Relaxed point defects in InLiMg14S15Se (P2/m)

Each is one defect in a periodic cell, named by the atoms that it adds and removes. Nearby atoms may have rearranged, and its site needn't be the most stable one. Unless it was free, the lattice is the bulk crystal's, which may come from another functional.

Mg in place of one In atom (In3Li4Mg57S60Se4, charge -1), relaxed in r2SCAN:
128
Lattice="-6.0348 -7.4107 8.5448 6.0348 -7.4107 -8.5448 12.1004 -7.4107 8.5456" pbc="T T T"
Mg 5.985 -9.213 -5.362
Se 7.544 -11.113 -4.267
Li 3.064 -7.411 -4.336
S 7.557 -7.412 -4.264
Mg 3.018 -3.706 -4.272
S 4.528 -9.275 -3.194
Mg 9.118 -9.234 -3.232
S 4.528 -5.547 -3.195
Mg 5.921 -11.117 -2.155
Mg 5.98 -7.41 -2.188
S 1.512 -11.109 -2.121
S 10.578 -11.117 -2.117
S 1.487 -7.411 -2.097
S 1.512 -3.715 -2.121
Mg 3.007 -12.992 -1.087
S 7.541 -12.962 -1.067
Mg 12.124 -12.964 -1.094
Mg 3.048 -9.271 -1.098
S 7.54 -9.272 -1.068
Mg 3.049 -5.551 -1.098
Mg 0 -11.159 0
S 4.536 -11.119 -0.005
Mg 9.068 -11.115 0
S 13.6 -11.119 0.006
In 0 -7.412 0
S 4.535 -7.412 -0.002
In 9.068 -7.412 0
Mg 0 -3.661 0
Mg 0.001 -0.002 0
S 1.529 -12.964 1.066
Mg 6.012 -12.964 1.095
S 10.595 -12.961 1.068
Mg 15.128 -12.992 1.088
S 1.526 -9.271 1.067
Mg 6.01 -9.275 1.093
S 10.596 -9.272 1.069
S 1.525 -5.551 1.066
Mg 6.009 -5.548 1.093
S 1.531 -1.858 1.067
S 7.589 -14.821 2.097
S 16.666 -14.821 2.076
Mg 3.103 -11.161 2.129
S 7.558 -11.117 2.118
S 7.582 -7.411 2.092
Mg 3.103 -3.663 2.129
Mg 3.049 -14.821 2.155
Mg 12.161 -14.822 2.181
Mg 12.215 -11.118 2.157
Mg 3.075 -7.411 2.174
S 4.548 -16.678 3.195
S 13.614 -16.686 3.187
Mg 9.022 -16.65 3.233
Mg -0.049 -13.02 3.184
S 4.549 -12.966 3.196
Mg 9.022 -12.994 3.234
S 13.614 -12.959 3.187
S 4.528 -9.288 3.182
Mg -0.055 -9.236 3.226
Mg 9.018 -9.233 3.233
Mg -0.055 -5.586 3.226
S 4.529 -5.535 3.182
Li 6.057 -14.822 4.278
S 10.587 -14.822 4.27
Se 1.509 -11.119 4.277
Mg 6.051 -11.116 4.273
Se 10.592 -11.113 4.268
Li -3.063 -7.411 4.336
S 1.514 -7.412 4.276
Li 6.044 -7.411 4.268
S 10.578 -7.412 4.265
Mg -3.017 -3.706 4.272
Mg 6.05 -3.706 4.273
Mg 12.156 -16.647 5.32
Mg 3.083 -13 5.312
Mg 12.156 -12.997 5.319
Mg 3.079 -9.24 5.312
Mg 3.079 -5.583 5.312
S 7.573 -16.698 5.364
S 7.572 -12.945 5.364
S -1.513 -9.274 5.359
S 7.553 -9.267 5.351
Mg 12.151 -9.213 5.363
S 7.552 -5.554 5.35
S -1.513 -5.547 5.359
Mg 8.998 -18.571 6.417
Mg 9.026 -14.821 6.371
Mg -0.114 -11.116 6.389
S 4.543 -11.117 6.427
Mg 8.998 -11.073 6.417
Mg -0.06 -7.411 6.364
S 4.512 -7.411 6.449
Mg 9.052 -7.411 6.391
S 4.519 -14.821 6.453
S -4.565 -7.411 6.469
S 10.572 -20.376 7.48
Mg 6.091 -16.685 7.452
S 10.575 -16.682 7.479
S 1.506 -12.961 7.478
Mg 6.092 -12.958 7.453
S 10.576 -12.962 7.48
S 1.505 -9.272 7.477
Mg 6.088 -9.269 7.45
S 10.57 -9.268 7.479
Mg -3.029 -9.241 7.457
S 7.566 -14.822 8.548
S -1.499 -11.113 8.539
Mg 3.033 -11.116 8.545
S -1.49 -7.412 8.547
In 3.033 -7.412 8.545
S 7.557 -7.412 8.544
S 7.565 -11.113 8.551
Mg 9.053 -16.682 9.644
S 4.56 -12.961 9.613
Mg 9.052 -12.962 9.644
Mg -0.022 -9.27 9.641
S 4.562 -9.272 9.614
Mg 9.095 -9.241 9.634
S 10.614 -14.821 10.643
S 10.589 -18.519 10.667
Mg 6.121 -14.821 10.734
S 1.524 -11.117 10.663
Mg 6.18 -11.117 10.701
S 10.589 -11.126 10.667
S 7.573 -16.686 11.74
S 7.573 -12.958 11.741
Mg 2.983 -13 11.778
Se 4.557 -11.119 12.813
Mg 6.115 -13.02 13.907
